Relaxed structures: P-4m2 InGaAs2(100) [zincblende (110)] on I-42d ZnSnAs2(110)

2 cells of InGaAs2(100) on 1 of ZnSnAs2(110), with [011] along [1-11]; the film is strained by +0.2% and −1.3% in the plane and +0.6% along its normal. The learned potential PET-MAD placed the film on the substrate, for up to three pairs of terminations. DFT then relaxed up to 6 Å on each side of the interface, with the rest of the substrate held and the rest of the film rigid, and the same atoms of each slab alone.

The interface (46 As, 12 Ga, 12 In, 11 Sn and 11 Zn atoms), relaxed in r2SCAN+rVV10:
92
Lattice="7.1687 0 0 -2.3937 6.7572 0 0 0 60.48" pbc="T T F"
As 2.604 0.789 7.269
As 4.857 4.075 7.324
Zn 2.673 3.09 7.988
Sn -2.019 6.585 7.952
Zn 3.506 0.043 9.45
As 1.245 4.325 9.504
Sn -1.184 3.351 9.576
As 5.871 0.737 9.71
As 2.344 0.762 11.539
Sn 2.394 3.385 11.66
Zn -2.385 6.745 11.679
As 4.849 4.293 11.766
As 6.03 0.924 13.627
Sn 3.584 0 13.724
Zn -1.197 3.379 13.724
As 1.136 4.144 13.821
As 4.72 4.144 15.695
Sn 0 0 15.792
Zn 2.388 3.379 15.792
As 2.445 0.924 15.89
As 1.248 4.303 17.764
Zn 3.584 0 17.861
Sn -1.197 3.379 17.861
As 5.917 0.765 17.958
As 2.333 0.765 19.832
Zn 0 0 19.929
Sn 2.388 3.379 19.929
As 4.833 4.303 20.027
As 6.03 0.924 21.901
Sn 3.584 0 21.998
Zn -1.197 3.379 21.998
As 1.136 4.144 22.095
Zn 2.389 3.368 24.049
As 4.719 4.144 23.974
Sn 0.004 0.002 24.054
As 2.449 0.919 24.169
As 1.252 4.314 26.003
Sn -1.183 3.365 26.127
Zn 3.558 0.015 26.171
As 5.908 0.754 26.206
Sn 2.367 3.329 28.145
Zn 0.016 0.08 28.179
As 2.362 0.733 28.181
As 4.798 4.345 28.276
As 5.907 0.881 30.084
Ga 3.588 0.079 30.196
Ga 5.938 3.323 30.233
As 1.066 4.323 30.189
In 7.138 0.027 32.212
As 2.474 0.766 32.283
In 2.392 3.369 32.258
As 4.873 4.172 32.284
Ga 3.583 0.007 34.345
As 5.879 0.911 34.326
Ga 5.966 3.378 34.346
As 1.094 4.294 34.328
As 2.478 0.777 36.41
In 2.376 3.377 36.412
As 4.865 4.155 36.41
In 4.764 6.755 36.412
Ga 3.586 0.015 38.486
As 5.884 0.925 38.488
Ga -1.195 3.394 38.486
As 1.103 4.304 38.488
As 2.478 0.777 40.563
In 2.376 3.377 40.565
As 4.865 4.155 40.563
In 4.764 6.755 40.565
Ga 3.586 0.015 42.64
As 5.884 0.925 42.641
Ga -1.195 3.394 42.64
As 1.103 4.304 42.641
As 2.478 0.777 44.716
In 2.376 3.377 44.718
As 4.865 4.155 44.716
In 4.764 6.755 44.718
Ga 3.586 0.015 46.793
As 5.884 0.925 46.794
Ga -1.195 3.394 46.793
As 1.103 4.304 46.794
In 0.009 0.005 48.853
As 2.508 0.774 48.879
In 2.397 3.384 48.853
As 4.895 4.152 48.879
Ga 3.578 0.02 51.005
As 5.881 0.925 50.953
Ga -1.203 3.399 51.005
As 1.1 4.303 50.953
In 2.733 3.143 52.584
In -2.048 6.522 52.584
As 2.684 0.646 53.221
As 5.072 4.025 53.221

The strained slab of P-4m2 InGaAs2(100) [zincblende (110)] alone (24 As, 12 Ga and 12 In atoms), relaxed in r2SCAN+rVV10:
48
Lattice="7.1687 0 0 -2.3937 6.7572 0 0 0 38.4" pbc="T T F"
As 5.978 0.835 7.525
As 1.197 4.213 7.525
Ga -0.878 3.147 8.31
Ga 1.509 6.525 8.31
In 7.133 0.019 9.775
In 2.352 3.398 9.775
As 2.458 0.791 9.978
As 4.846 4.169 9.978
As 5.895 0.898 11.949
As 1.114 4.277 11.949
Ga -1.192 3.373 12.029
Ga 1.196 6.752 12.029
In 7.153 0.001 14.068
As 2.473 0.779 14.066
In 2.372 3.38 14.068
As 4.86 4.158 14.066
Ga 3.581 0.018 16.143
As 5.879 0.928 16.144
Ga -1.2 3.397 16.143
As 1.098 4.307 16.144
In 7.153 0.001 18.221
As 2.473 0.779 18.219
In 2.372 3.38 18.221
As 4.86 4.158 18.219
Ga 3.581 0.018 20.296
As 5.879 0.928 20.298
Ga -1.2 3.397 20.296
As 1.098 4.307 20.298
In 7.153 0.001 22.375
As 2.473 0.779 22.372
In 2.372 3.38 22.375
As 4.86 4.158 22.372
Ga 3.581 0.018 24.449
Ga -1.2 3.397 24.449
As 5.879 0.928 24.451
As 1.098 4.307 24.451
In 0.004 0.008 26.51
As 2.503 0.777 26.535
In 2.392 3.387 26.51
As 4.89 4.155 26.535
As 5.876 0.928 28.609
As 1.095 4.306 28.609
Ga 3.573 0.023 28.662
Ga 5.961 3.402 28.662
In 2.728 3.146 30.24
In -2.053 6.525 30.24
As 2.679 0.649 30.878
As 5.067 4.027 30.878

The interface (46 As, 12 Ga, 12 In, 11 Sn and 11 Zn atoms), relaxed in r2SCAN+rVV10:
92
Lattice="7.1687 0 0 -2.3937 6.7572 0 0 0 60.48" pbc="T T F"
As 2.604 0.789 7.149
As 4.857 4.075 7.205
Sn -2.019 6.585 7.833
Zn 2.673 3.09 7.868
Zn 3.506 0.043 9.331
As 1.245 4.325 9.384
Sn -1.184 3.351 9.457
As 5.871 0.737 9.59
As 2.344 0.762 11.419
Sn 2.394 3.385 11.541
As 4.849 4.293 11.647
Zn -2.385 6.745 11.559
As 6.03 0.924 13.507
Sn 3.584 0 13.604
Zn -1.197 3.379 13.604
As 1.136 4.144 13.702
As 4.72 4.144 15.576
Sn 0 0 15.673
Zn 2.388 3.379 15.673
As 2.445 0.924 15.77
As 1.248 4.303 17.644
Zn 3.584 0 17.741
Sn -1.197 3.379 17.741
As 5.917 0.765 17.839
As 2.333 0.765 19.712
Zn 0 0 19.81
Sn 2.388 3.379 19.81
As 4.833 4.303 19.907
As 6.03 0.924 21.781
Sn 3.584 0 21.878
Zn -1.197 3.379 21.878
As 1.136 4.144 21.976
As 4.708 4.148 23.827
Sn 0 0.003 23.95
As 2.443 0.928 24.029
Zn 2.378 3.38 23.954
As 1.243 4.316 25.928
Zn 3.574 0.015 25.99
Sn -1.189 3.36 25.961
As 5.908 0.757 26.118
As 2.355 0.74 27.956
Zn 0.024 0.082 28.108
Sn 2.372 3.318 28.072
As 4.784 4.355 28.063
In 3.593 0.069 30.143
As 6.093 0.735 30.188
In 5.947 3.311 30.187
As 1.244 4.199 30.284
As 2.281 0.905 32.245
As 4.676 4.302 32.245
Ga 7.14 0.021 32.272
Ga 2.398 3.363 32.309
In 3.573 0.007 34.327
In 5.956 3.379 34.328
As 6.062 0.776 34.352
As 1.276 4.159 34.351
Ga 7.163 0.002 36.414
As 2.292 0.912 36.415
Ga 2.382 3.381 36.414
As 4.68 4.291 36.415
As 6.054 0.763 38.49
In 5.953 3.364 38.492
As 1.273 4.142 38.49
In 1.172 6.742 38.492
Ga 7.163 0.002 40.567
As 2.292 0.912 40.568
Ga 2.382 3.381 40.567
As 4.68 4.291 40.568
As 6.054 0.763 42.643
In 5.953 3.364 42.646
As 1.273 4.142 42.643
In 1.172 6.742 42.646
Ga 7.163 0.002 44.72
As 2.292 0.912 44.722
Ga 2.382 3.381 44.72
As 4.68 4.291 44.722
As 6.054 0.763 46.797
In 5.953 3.364 46.799
As 1.273 4.142 46.797
In 1.172 6.742 46.799
Ga 2.391 3.358 48.839
Ga 4.779 6.737 48.839
As 2.31 0.883 48.911
As 4.698 4.261 48.911
As 6.044 0.775 50.888
As 1.263 4.154 50.888
In 3.547 0.007 51.093
In 5.934 3.386 51.093
Ga 2.697 3.134 52.563
Ga -2.084 6.513 52.563
As 2.39 0.821 53.344
As 4.777 4.199 53.344

The strained slab of P-4m2 InGaAs2(100) [zincblende (110)] alone (24 As, 12 Ga and 12 In atoms), relaxed in r2SCAN+rVV10:
48
Lattice="7.1687 0 0 -2.3937 6.7572 0 0 0 38.4" pbc="T T F"
As 6.25 0.637 7.529
As 1.468 4.016 7.529
In -0.869 3.134 8.153
In 1.519 6.513 8.153
Ga 7.141 0.01 9.739
Ga 2.359 3.389 9.739
As 2.281 0.911 9.787
As 4.668 4.29 9.787
As 6.078 0.761 11.864
In 5.967 3.373 11.885
As 1.297 4.14 11.864
In 1.186 6.751 11.885
Ga 7.159 0.005 13.947
As 2.288 0.915 13.948
Ga 2.377 3.384 13.947
As 4.675 4.294 13.948
As 6.05 0.767 16.023
In 5.949 3.367 16.026
As 1.269 4.145 16.023
In 1.168 6.745 16.026
Ga 7.159 0.005 18.1
As 2.288 0.915 18.102
Ga 2.377 3.384 18.1
As 4.675 4.294 18.102
As 6.05 0.767 20.177
In 5.949 3.367 20.179
As 1.269 4.145 20.177
In 1.168 6.745 20.179
Ga 7.159 0.005 22.253
As 2.288 0.915 22.255
Ga 2.377 3.384 22.253
As 4.675 4.294 22.255
As 6.05 0.767 24.33
In 5.949 3.367 24.332
As 1.269 4.145 24.33
In 1.168 6.745 24.332
As 2.306 0.886 26.444
Ga 2.387 3.361 26.373
As 4.693 4.264 26.444
Ga 4.774 6.74 26.373
As 6.04 0.778 28.422
As 1.259 4.157 28.422
In 3.543 0.011 28.627
In 5.93 3.389 28.627
Ga 2.692 3.138 30.096
Ga -2.089 6.516 30.096
As 2.385 0.824 30.877
As 4.773 4.202 30.877
